Relaxed structures from a DFT study of As on C's site at the coherent twin boundary on (111) in C (Fd-3m)

They can include metastable forms and reference structures, such as a clean host or a free molecule. Learned potentials proposed many of the starting structures, and made any amorphous part.

A guest at one site (AsC431), relaxed in r2SCAN:
432
Lattice="7.5515 -4.3599 0 0 8.7197 0 0 0 37.0507" pbc="T T T"
C 3.771 -2.177 1.486
C 6.291 -2.179 1.49
C 0 0 1.496
C 2.52 0.001 1.49
C 5.035 0 1.492
C 1.261 2.181 1.49
C 3.781 2.183 1.486
C 6.293 2.177 1.49
C 0 4.353 1.486
C 2.517 4.36 1.492
C 5.032 4.361 1.49
C 1.259 6.537 1.49
C 5.024 -2.901 1.994
C 1.26 -0.728 2.006
C 3.775 -0.725 2.005
C 6.292 -0.729 2.005
C 0 1.455 2.006
C 2.528 1.459 1.994
C 5.037 1.453 2.005
C 1.26 3.631 2.005
C 3.777 3.635 2.005
C 6.292 3.632 2.006
C 0 5.8 1.994
C 2.515 5.813 2.005
C 5.013 -2.895 3.523
C 1.268 -0.732 3.548
C 3.776 -0.723 3.549
C 6.29 -0.729 3.549
C 0 1.463 3.548
C 2.539 1.465 3.523
C 5.038 1.451 3.548
C 1.262 3.631 3.549
C 3.776 3.637 3.549
C 6.284 3.628 3.548
C 0 5.788 3.523
C 2.514 5.811 3.549
C 6.255 -3.611 4.029
C 1.297 0.748 4.029
C 0 7.222 4.029
C 2.52 -1.455 4.066
C 5.027 -1.447 4.062
C 3.786 0.729 4.062
C 6.291 0.716 4.062
C 0 2.91 4.066
C 2.525 2.913 4.062
C 5.032 2.905 4.066
C 1.261 5.076 4.062
C 3.766 5.089 4.062
C 6.112 -3.529 5.544
C 1.44 0.831 5.544
C 0 7.056 5.544
C 2.52 -1.455 5.612
C 5.012 -1.428 5.617
C 3.809 0.733 5.617
C 6.282 0.694 5.617
C 0 2.909 5.612
C 2.54 2.932 5.617
C 5.032 2.905 5.612
C 1.27 5.054 5.617
C 3.743 5.093 5.617
C 3.767 -2.175 6.136
C 6.255 -2.138 6.129
As 0 0 6.132
C 2.573 0.012 6.129
C 5.035 0 6.133
C 6.276 2.125 6.129
C 1.297 2.222 6.129
C 3.785 2.185 6.136
C 0 4.349 6.136
C 2.517 4.36 6.133
C 4.979 4.371 6.129
C 1.276 6.485 6.129
C 3.77 -2.177 7.685
C 6.283 -2.177 7.692
C 2.525 0.007 7.692
C 5.035 0 7.685
C 1.269 2.183 7.692
C 3.782 2.183 7.685
C 6.296 2.169 7.692
C 0 4.353 7.685
C 2.517 4.36 7.685
C 5.027 4.367 7.692
C 1.256 6.529 7.692
C 0 0 7.898
C 5.028 -2.903 8.21
C 3.778 -0.725 8.208
C 6.291 -0.726 8.207
C 2.524 1.457 8.21
C 5.035 1.45 8.207
C 1.261 3.634 8.207
C 3.774 3.635 8.208
C 0 5.805 8.21
C 2.517 5.81 8.207
C 1.278 -0.738 8.259
C 0 1.475 8.259
C 6.274 3.622 8.259
C 5.034 -2.907 9.779
C 1.275 -0.736 9.807
C 3.779 -0.727 9.777
C 6.292 -0.725 9.777
C 0 1.472 9.807
C 2.518 1.453 9.779
C 5.033 1.451 9.777
C 1.26 3.635 9.777
C 3.773 3.633 9.777
C 6.277 3.623 9.807
C 0 5.812 9.779
C 2.519 5.811 9.777
C 3.776 -2.18 10.295
C 6.289 -2.174 10.305
C 0 0 10.313
C 2.525 0 10.305
C 5.035 0 10.294
C 1.263 2.186 10.305
C 3.776 2.179 10.295
C 6.29 2.173 10.305
C 0 4.36 10.295
C 2.517 4.36 10.294
C 5.027 4.36 10.305
C 1.262 6.533 10.305
C 3.776 -2.18 11.836
C 6.29 -2.177 11.841
C 0 0 11.844
C 2.521 0.001 11.841
C 5.035 0 11.836
C 1.262 2.182 11.841
C 3.776 2.18 11.836
C 6.292 2.176 11.841
C 0 4.359 11.836
C 2.517 4.36 11.836
C 5.031 4.361 11.841
C 1.26 6.535 11.841
C 6.291 -3.632 12.353
C 2.518 -1.454 12.352
C 5.033 -1.453 12.352
C 1.261 0.727 12.353
C 3.778 0.727 12.352
C 6.293 0.725 12.352
C 0 2.907 12.352
C 2.519 2.907 12.352
C 5.034 2.906 12.352
C 1.259 5.084 12.352
C 3.774 5.087 12.352
C 0 7.264 12.353
C 6.292 -3.633 13.891
C 2.518 -1.454 13.891
C 5.034 -1.453 13.891
C 1.26 0.727 13.891
C 3.777 0.727 13.891
C 6.293 0.725 13.891
C 0 2.907 13.891
C 2.518 2.907 13.891
C 5.034 2.906 13.891
C 1.259 5.085 13.891
C 3.775 5.087 13.891
C 0 7.265 13.891
C 5.034 -2.906 14.404
C 1.259 -0.727 14.403
C 3.776 -0.727 14.404
C 6.293 -0.727 14.404
C 0 1.453 14.403
C 2.518 1.453 14.404
C 5.035 1.453 14.404
C 1.259 3.633 14.404
C 3.776 3.633 14.404
C 6.293 3.633 14.403
C 0 5.812 14.404
C 2.517 5.813 14.404
C 5.034 -2.907 15.943
C 1.259 -0.727 15.943
C 3.776 -0.727 15.943
C 6.293 -0.727 15.943
C 0 1.453 15.943
C 2.518 1.453 15.943
C 5.035 1.453 15.943
C 1.259 3.633 15.943
C 3.776 3.633 15.943
C 6.293 3.633 15.943
C 0 5.812 15.943
C 2.517 5.813 15.943
C 3.776 -2.18 16.456
C 6.293 -2.18 16.455
C 0 0 16.455
C 2.517 0 16.455
C 5.035 0 16.456
C 1.259 2.18 16.455
C 3.776 2.18 16.456
C 6.293 2.18 16.455
C 0 4.359 16.456
C 2.517 4.36 16.456
C 5.035 4.36 16.455
C 1.259 6.539 16.455
C 3.776 -2.18 17.995
C 6.293 -2.18 17.994
C 0 0 17.994
C 2.517 0 17.994
C 5.035 0 17.995
C 1.259 2.18 17.994
C 3.776 2.18 17.995
C 6.293 2.18 17.994
C 0 4.359 17.995
C 2.517 4.36 17.995
C 5.035 4.36 17.994
C 1.259 6.539 17.994
C 6.293 -3.634 18.507
C 2.517 -1.454 18.507
C 5.035 -1.454 18.507
C 1.259 0.726 18.507
C 3.776 0.726 18.507
C 6.293 0.726 18.507
C 0 2.906 18.507
C 2.517 2.906 18.507
C 5.035 2.906 18.507
C 1.259 5.086 18.507
C 3.776 5.086 18.507
C 0 7.266 18.507
C 6.293 -3.634 20.046
C 2.517 -1.454 20.046
C 5.035 -1.454 20.046
C 1.259 0.726 20.046
C 3.776 0.726 20.046
C 6.293 0.726 20.046
C 0 2.906 20.046
C 2.517 2.906 20.046
C 5.035 2.906 20.046
C 1.259 5.086 20.046
C 3.776 5.086 20.046
C 0 7.266 20.046
C 5.035 -2.907 20.559
C 1.259 -0.727 20.559
C 3.776 -0.727 20.559
C 6.293 -0.727 20.559
C 0 1.453 20.559
C 2.517 1.453 20.559
C 5.035 1.453 20.559
C 1.259 3.633 20.559
C 3.776 3.633 20.559
C 6.293 3.633 20.559
C 0 5.813 20.559
C 2.517 5.813 20.559
C 5.035 -2.907 22.098
C 1.259 -0.727 22.098
C 3.776 -0.727 22.098
C 6.293 -0.727 22.098
C 0 1.453 22.098
C 2.517 1.453 22.098
C 5.035 1.453 22.098
C 1.259 3.633 22.098
C 3.776 3.633 22.098
C 6.293 3.633 22.098
C 0 5.813 22.098
C 2.517 5.813 22.098
C 3.776 -2.18 22.611
C 6.293 -2.18 22.611
C 0 0 22.611
C 2.517 0 22.611
C 5.035 0 22.611
C 1.259 2.18 22.611
C 3.776 2.18 22.611
C 6.293 2.18 22.611
C 0 4.36 22.611
C 2.517 4.36 22.611
C 5.035 4.36 22.611
C 1.259 6.539 22.611
C 3.776 -2.18 24.149
C 6.293 -2.18 24.149
C 0 0 24.15
C 2.517 0 24.149
C 5.035 0 24.149
C 1.259 2.18 24.149
C 3.776 2.18 24.149
C 6.293 2.18 24.149
C 0 4.36 24.149
C 2.517 4.36 24.149
C 5.035 4.36 24.149
C 1.259 6.539 24.149
C 6.293 -3.634 24.663
C 2.517 -1.454 24.663
C 5.035 -1.454 24.663
C 1.259 0.726 24.663
C 3.776 0.726 24.663
C 6.293 0.726 24.663
C 0 2.906 24.663
C 2.517 2.906 24.663
C 5.035 2.906 24.663
C 1.259 5.086 24.663
C 3.776 5.086 24.663
C 0 7.266 24.663
C 6.293 -3.634 26.2
C 2.517 -1.454 26.2
C 5.035 -1.454 26.2
C 1.259 0.726 26.2
C 3.776 0.726 26.2
C 6.293 0.726 26.2
C 0 2.906 26.2
C 2.517 2.906 26.2
C 5.035 2.906 26.2
C 1.259 5.086 26.2
C 3.776 5.086 26.2
C 0 7.266 26.2
C 5.035 -2.907 26.716
C 1.259 -0.727 26.716
C 3.776 -0.727 26.716
C 6.293 -0.727 26.716
C 0 1.453 26.716
C 2.517 1.453 26.716
C 5.035 1.453 26.716
C 1.259 3.633 26.716
C 3.776 3.633 26.716
C 6.293 3.633 26.716
C 0 5.813 26.716
C 2.517 5.813 26.716
C 5.035 -2.907 28.279
C 1.259 -0.727 28.279
C 3.776 -0.727 28.279
C 6.293 -0.727 28.279
C 0 1.453 28.279
C 2.517 1.453 28.279
C 5.035 1.453 28.279
C 1.259 3.633 28.279
C 3.776 3.633 28.279
C 6.293 3.633 28.279
C 0 5.813 28.279
C 2.517 5.813 28.279
C 6.293 -3.634 28.796
C 2.517 -1.454 28.796
C 5.035 -1.454 28.796
C 1.259 0.726 28.796
C 3.776 0.726 28.796
C 6.293 0.726 28.796
C 0 2.906 28.796
C 2.517 2.906 28.796
C 5.035 2.906 28.796
C 1.259 5.086 28.796
C 3.776 5.086 28.796
C 0 7.266 28.796
C 6.293 -3.634 30.333
C 2.517 -1.454 30.333
C 5.035 -1.454 30.333
C 1.259 0.726 30.333
C 3.776 0.726 30.333
C 6.293 0.726 30.333
C 0 2.906 30.333
C 2.517 2.906 30.333
C 5.035 2.906 30.333
C 1.259 5.086 30.333
C 3.776 5.086 30.333
C 0 7.266 30.333
C 3.776 -2.18 30.846
C 6.293 -2.18 30.846
C 0 0 30.846
C 2.517 0 30.846
C 5.035 0 30.846
C 1.259 2.18 30.846
C 3.776 2.18 30.846
C 6.293 2.18 30.846
C 0 4.36 30.846
C 2.517 4.36 30.846
C 5.035 4.36 30.846
C 1.259 6.539 30.846
C 3.776 -2.18 32.385
C 6.293 -2.18 32.385
C 0 0 32.385
C 2.517 0 32.385
C 5.035 0 32.385
C 1.259 2.18 32.385
C 3.776 2.18 32.385
C 6.293 2.18 32.385
C 0 4.36 32.385
C 2.517 4.36 32.385
C 5.035 4.36 32.385
C 1.259 6.539 32.385
C 5.035 -2.907 32.898
C 1.259 -0.727 32.898
C 3.776 -0.727 32.898
C 6.293 -0.727 32.898
C 0 1.453 32.898
C 2.517 1.453 32.898
C 5.035 1.453 32.898
C 1.259 3.633 32.898
C 3.776 3.633 32.898
C 6.293 3.633 32.898
C 0 5.813 32.898
C 2.517 5.813 32.898
C 5.035 -2.907 34.437
C 1.259 -0.727 34.437
C 3.776 -0.727 34.437
C 6.293 -0.727 34.437
C 0 1.453 34.437
C 2.517 1.453 34.437
C 5.035 1.453 34.437
C 1.259 3.633 34.437
C 3.776 3.633 34.437
C 6.293 3.633 34.437
C 0 5.813 34.437
C 2.517 5.813 34.437
C 2.517 -1.453 34.949
C 5.034 -1.453 34.95
C 3.776 0.726 34.95
C 6.293 0.726 34.95
C 0 2.905 34.949
C 2.518 2.906 34.95
C 5.035 2.907 34.949
C 1.259 5.086 34.95
C 3.776 5.086 34.95
C 6.293 -3.634 34.95
C 1.259 0.726 34.95
C 0 7.266 34.95
C 6.293 -3.634 36.49
C 2.516 -1.453 36.487
C 5.034 -1.453 36.489
C 1.259 0.726 36.49
C 3.777 0.727 36.489
C 6.293 0.726 36.489
C 0 2.905 36.487
C 2.518 2.907 36.489
C 5.036 2.907 36.487
C 1.259 5.085 36.489
C 3.775 5.087 36.489
C 0 7.266 36.49
C 3.773 -2.179 36.999
C 6.293 -2.18 37.002
C 0 0 37.004
C 2.518 0 37.002
C 5.035 0 37.003
C 1.259 2.18 37.002
C 3.779 2.181 36.999
C 6.293 2.179 37.002
C 0 4.356 36.999
C 2.517 4.36 37.003
C 5.034 4.36 37.002
C 1.259 6.539 37.002

A guest at one site (AsC431), relaxed in r2SCAN:
432
Lattice="7.5515 -4.3599 0 0 8.7197 0 0 0 37.0507" pbc="T T T"
C 6.285 -2.175 1.48
C 2.523 -0.004 1.483
C 5.035 0.001 1.495
C 7.55 0 1.495
C 1.259 2.186 1.483
C 3.785 2.184 1.48
C 6.294 2.178 1.495
C 2.519 4.359 1.495
C 5.034 4.36 1.495
C 7.546 4.356 1.483
C 1.259 6.529 1.48
C 3.775 6.538 1.495
C 7.533 -2.896 1.978
C 3.779 -0.729 2.008
C 6.292 -0.726 2.008
C 2.536 1.463 1.978
C 5.036 1.453 2.008
C 1.259 3.636 2.008
C 3.777 3.634 2.008
C 6.291 3.631 2.008
C 0 5.811 2.008
C 2.518 5.811 2.008
C 5.033 5.813 2.008
C 1.259 7.971 1.978
C 7.53 -2.895 3.503
C 2.539 1.465 3.503
C 1.259 7.968 3.503
C 3.782 -0.731 3.554
C 6.293 -0.725 3.555
C 5.036 1.452 3.555
C 7.55 1.452 3.555
C 1.259 3.64 3.554
C 3.776 3.635 3.555
C 6.287 3.629 3.554
C 2.519 5.811 3.555
C 5.033 5.812 3.555
C 1.259 0.726 3.852
C 2.527 -1.457 4.068
C 5.04 -1.457 4.075
C 3.784 0.719 4.068
C 6.293 0.726 4.073
C 0.002 2.916 4.068
C 2.515 2.916 4.068
C 5.029 2.903 4.075
C 7.542 2.903 4.068
C 1.259 5.092 4.075
C 3.776 5.086 4.073
C 6.285 5.079 4.068
C 5.043 -1.459 5.625
C 7.534 -1.4 5.633
As 1.259 0.726 5.618
C 3.831 0.715 5.633
C 6.293 0.726 5.628
C 5.026 2.901 5.625
C 7.514 2.864 5.633
C 2.535 2.96 5.633
C 1.259 5.096 5.625
C 3.776 5.086 5.628
C 6.238 5.074 5.633
C 2.555 7.224 5.633
C 5.068 -0.007 6.144
C 7.54 0.032 6.144
C 6.271 2.154 6.144
C 2.529 4.392 6.144
C 5.001 4.353 6.144
C 3.798 6.513 6.144
C 6.291 -2.179 6.15
C 2.697 -0.104 6.217
C 3.778 2.181 6.15
C 1.259 2.387 6.217
C 7.372 4.255 6.217
C 1.259 6.537 6.15
C 6.29 -2.179 7.695
C 2.556 -0.023 7.729
C 5.045 -0.004 7.698
C 7.549 0.01 7.698
C 1.259 2.224 7.729
C 3.779 2.181 7.695
C 6.285 2.172 7.698
C 7.513 4.337 7.729
C 2.52 4.37 7.698
C 5.024 4.356 7.698
C 1.259 6.536 7.695
C 3.784 6.532 7.698
C 7.543 -2.902 8.215
C 3.797 -0.74 8.241
C 6.297 -0.724 8.215
C 5.035 1.448 8.215
C 2.526 1.458 8.215
C 7.547 1.455 8.215
C 3.772 3.635 8.215
C 6.272 3.62 8.241
C 1.259 3.657 8.241
C 2.522 5.815 8.215
C 5.034 5.808 8.215
C 1.259 7.982 8.215
C 7.55 -2.906 9.78
C 3.787 -0.733 9.791
C 6.296 -0.727 9.781
C 5.034 1.45 9.781
C 2.519 1.454 9.78
C 7.55 1.455 9.781
C 1.259 3.645 9.791
C 3.773 3.633 9.781
C 6.283 3.627 9.791
C 2.519 5.815 9.781
C 5.036 5.81 9.781
C 1.259 7.99 9.78
C 6.293 -2.181 10.297
C 2.52 -0.002 10.297
C 5.038 -0.002 10.303
C 7.551 0.003 10.303
C 1.259 2.182 10.297
C 3.776 2.179 10.297
C 6.29 2.177 10.303
C 2.518 4.363 10.303
C 5.031 4.358 10.303
C 7.549 4.358 10.297
C 1.259 6.539 10.297
C 3.779 6.537 10.303
C 6.293 -2.181 11.837
C 0 -0.001 11.836
C 2.518 -0.001 11.836
C 5.036 0 11.839
C 7.551 0.001 11.839
C 1.259 2.18 11.836
C 3.776 2.179 11.837
C 6.292 2.178 11.839
C 2.518 4.361 11.839
C 5.033 4.359 11.839
C 1.259 6.54 11.837
C 3.777 6.538 11.839
C 6.293 -3.634 12.35
C 2.518 -1.454 12.35
C 1.259 0.726 12.349
C 3.776 0.726 12.35
C 0 2.906 12.35
C 2.517 2.906 12.35
C 0 7.266 12.35
C 5.035 -1.454 12.351
C 6.293 0.726 12.354
C 5.034 2.906 12.351
C 1.259 5.087 12.351
C 3.776 5.086 12.354
C 6.293 -3.634 13.889
C 2.517 -1.454 13.889
C 5.035 -1.454 13.89
C 1.259 0.726 13.888
C 3.776 0.726 13.889
C 6.293 0.726 13.891
C 0 2.906 13.889
C 2.517 2.906 13.889
C 5.034 2.906 13.89
C 1.259 5.086 13.89
C 3.776 5.086 13.891
C 0 7.266 13.889
C 5.035 -2.907 14.403
C 1.259 -0.727 14.402
C 3.776 -0.727 14.402
C 6.293 -0.727 14.403
C 0 1.453 14.402
C 2.517 1.453 14.402
C 5.034 1.453 14.403
C 1.259 3.633 14.402
C 3.776 3.633 14.403
C 6.293 3.633 14.402
C 0 5.813 14.403
C 2.517 5.813 14.403
C 5.035 -2.907 15.941
C 1.259 -0.727 15.941
C 3.776 -0.727 15.941
C 6.293 -0.727 15.941
C 0 1.453 15.941
C 2.517 1.453 15.941
C 5.034 1.453 15.941
C 1.259 3.633 15.941
C 3.776 3.633 15.941
C 6.293 3.633 15.941
C 0 5.813 15.941
C 2.517 5.813 15.941
C 3.776 -2.18 16.454
C 6.293 -2.181 16.454
C 0 -0.001 16.454
C 2.517 -0.001 16.454
C 5.035 -0.001 16.454
C 1.259 2.179 16.454
C 3.776 2.179 16.454
C 6.293 2.179 16.454
C 0 4.359 16.454
C 2.517 4.359 16.454
C 5.035 4.359 16.454
C 1.259 6.539 16.454
C 3.776 -2.18 17.993
C 6.293 -2.18 17.993
C 0 -0.001 17.993
C 2.517 -0.001 17.993
C 5.035 -0.001 17.993
C 1.259 2.179 17.993
C 3.776 2.179 17.993
C 6.293 2.179 17.993
C 0 4.359 17.993
C 2.517 4.359 17.993
C 5.035 4.359 17.993
C 1.259 6.539 17.993
C 6.293 -3.634 18.505
C 2.517 -1.454 18.505
C 5.035 -1.454 18.505
C 1.259 0.726 18.505
C 3.776 0.726 18.505
C 6.293 0.726 18.505
C 0 2.906 18.505
C 2.517 2.906 18.505
C 5.035 2.906 18.505
C 1.259 5.086 18.505
C 3.776 5.086 18.505
C 0 7.266 18.505
C 6.293 -3.634 20.044
C 2.517 -1.454 20.044
C 5.035 -1.454 20.044
C 1.259 0.726 20.044
C 3.776 0.726 20.044
C 6.293 0.726 20.044
C 0 2.906 20.044
C 2.517 2.906 20.044
C 5.035 2.906 20.044
C 1.259 5.086 20.044
C 3.776 5.086 20.044
C 0 7.266 20.044
C 5.035 -2.907 20.557
C 1.259 -0.727 20.557
C 3.776 -0.727 20.557
C 6.293 -0.727 20.557
C 0 1.453 20.557
C 2.517 1.453 20.557
C 5.035 1.453 20.557
C 1.259 3.633 20.557
C 3.776 3.633 20.557
C 6.293 3.633 20.557
C 0 5.813 20.557
C 2.517 5.813 20.557
C 5.035 -2.907 22.096
C 1.259 -0.727 22.096
C 3.776 -0.727 22.096
C 6.293 -0.727 22.096
C 0 1.453 22.096
C 2.517 1.453 22.096
C 5.035 1.453 22.096
C 1.259 3.633 22.096
C 3.776 3.633 22.096
C 6.293 3.633 22.096
C 0 5.813 22.096
C 2.517 5.813 22.096
C 3.776 -2.18 22.609
C 6.293 -2.18 22.609
C 0 -0.001 22.609
C 2.517 -0.001 22.609
C 5.035 -0.001 22.609
C 1.259 2.179 22.609
C 3.776 2.179 22.609
C 6.293 2.179 22.609
C 0 4.359 22.609
C 2.517 4.359 22.609
C 5.035 4.359 22.609
C 1.259 6.539 22.609
C 3.776 -2.18 24.148
C 6.293 -2.18 24.148
C 0 -0.001 24.148
C 2.517 -0.001 24.148
C 5.035 -0.001 24.148
C 1.259 2.179 24.148
C 3.776 2.179 24.148
C 6.293 2.179 24.148
C 0 4.359 24.148
C 2.517 4.359 24.148
C 5.035 4.359 24.148
C 1.259 6.539 24.148
C 6.293 -3.634 24.661
C 2.517 -1.454 24.661
C 5.035 -1.454 24.661
C 1.259 0.726 24.661
C 3.776 0.726 24.661
C 6.293 0.726 24.661
C 0 2.906 24.661
C 2.517 2.906 24.661
C 5.035 2.906 24.661
C 1.259 5.086 24.661
C 3.776 5.086 24.661
C 0 7.266 24.661
C 6.293 -3.634 26.198
C 2.517 -1.454 26.198
C 5.035 -1.454 26.198
C 1.259 0.726 26.198
C 3.776 0.726 26.198
C 6.293 0.726 26.198
C 0 2.906 26.198
C 2.517 2.906 26.198
C 5.035 2.906 26.198
C 1.259 5.086 26.198
C 3.776 5.086 26.198
C 0 7.266 26.198
C 5.035 -2.907 26.714
C 1.259 -0.727 26.714
C 3.776 -0.727 26.714
C 6.293 -0.727 26.714
C 0 1.453 26.714
C 2.517 1.453 26.714
C 5.035 1.453 26.714
C 1.259 3.633 26.714
C 3.776 3.633 26.714
C 6.293 3.633 26.714
C 0 5.813 26.714
C 2.517 5.813 26.714
C 5.035 -2.907 28.277
C 1.259 -0.727 28.277
C 3.776 -0.727 28.277
C 6.293 -0.727 28.277
C 0 1.453 28.277
C 2.517 1.453 28.277
C 5.035 1.453 28.277
C 1.259 3.633 28.277
C 3.776 3.633 28.277
C 6.293 3.633 28.277
C 0 5.813 28.277
C 2.517 5.813 28.277
C 6.293 -3.634 28.794
C 2.517 -1.454 28.794
C 5.035 -1.454 28.794
C 1.259 0.726 28.794
C 3.776 0.726 28.794
C 6.293 0.726 28.794
C 0 2.906 28.794
C 2.517 2.906 28.794
C 5.035 2.906 28.794
C 1.259 5.086 28.794
C 3.776 5.086 28.794
C 0 7.266 28.794
C 6.293 -3.634 30.331
C 2.517 -1.454 30.331
C 5.035 -1.454 30.331
C 1.259 0.726 30.331
C 3.776 0.726 30.331
C 6.293 0.726 30.331
C 0 2.906 30.331
C 2.517 2.906 30.331
C 5.035 2.906 30.331
C 1.259 5.086 30.331
C 3.776 5.086 30.331
C 0 7.266 30.331
C 3.776 -2.18 30.844
C 6.293 -2.18 30.844
C 0 0 30.844
C 2.517 0 30.844
C 5.035 0 30.844
C 1.259 2.179 30.844
C 3.776 2.179 30.844
C 6.293 2.179 30.844
C 0 4.359 30.844
C 2.517 4.359 30.844
C 5.035 4.359 30.844
C 1.259 6.539 30.844
C 3.776 -2.18 32.383
C 6.293 -2.18 32.383
C 0 0 32.383
C 2.517 0 32.383
C 5.035 0 32.383
C 1.259 2.179 32.383
C 3.776 2.179 32.383
C 6.293 2.179 32.383
C 0 4.359 32.383
C 2.518 4.359 32.383
C 5.035 4.359 32.383
C 1.259 6.539 32.383
C 5.034 -2.907 32.896
C 1.259 -0.727 32.896
C 3.776 -0.727 32.896
C 6.293 -0.727 32.896
C 0 1.453 32.896
C 2.518 1.453 32.896
C 5.035 1.453 32.896
C 1.259 3.632 32.895
C 3.776 3.633 32.896
C 6.293 3.633 32.895
C 0 5.812 32.896
C 2.517 5.812 32.896
C 5.034 -2.907 34.435
C 1.259 -0.728 34.435
C 3.776 -0.727 34.434
C 6.293 -0.727 34.435
C 0 1.453 34.435
C 2.518 1.453 34.435
C 5.035 1.453 34.435
C 1.259 3.632 34.434
C 3.777 3.633 34.435
C 6.293 3.633 34.434
C 0 5.812 34.435
C 2.517 5.812 34.435
C 6.292 -3.634 34.947
C 5.033 -1.453 34.947
C 1.259 0.726 34.948
C 3.777 0.726 34.947
C 6.293 0.726 34.949
C 0 2.907 34.947
C 2.518 2.907 34.947
C 5.036 2.907 34.947
C 1.259 5.084 34.947
C 3.776 5.086 34.949
C 0 7.265 34.947
C 2.518 7.265 34.947
C 6.291 -3.633 36.486
C 5.032 -1.452 36.486
C 7.55 -1.452 36.486
C 1.259 0.726 36.488
C 3.778 0.727 36.486
C 6.293 0.726 36.489
C 2.519 2.907 36.486
C 5.037 2.907 36.486
C 1.259 5.083 36.486
C 3.776 5.086 36.489
C 0 7.264 36.486
C 2.518 7.264 36.486
C 6.288 -2.177 36.995
C 2.52 -0.002 36.997
C 5.035 0 37.002
C 1.259 2.182 36.997
C 3.781 2.183 36.995
C 6.294 2.179 37.002
C 0 4.359 37.002
C 2.518 4.359 37.002
C 5.034 4.36 37.002
C 7.549 4.358 36.997
C 1.259 6.533 36.995
C 3.776 6.539 37.002
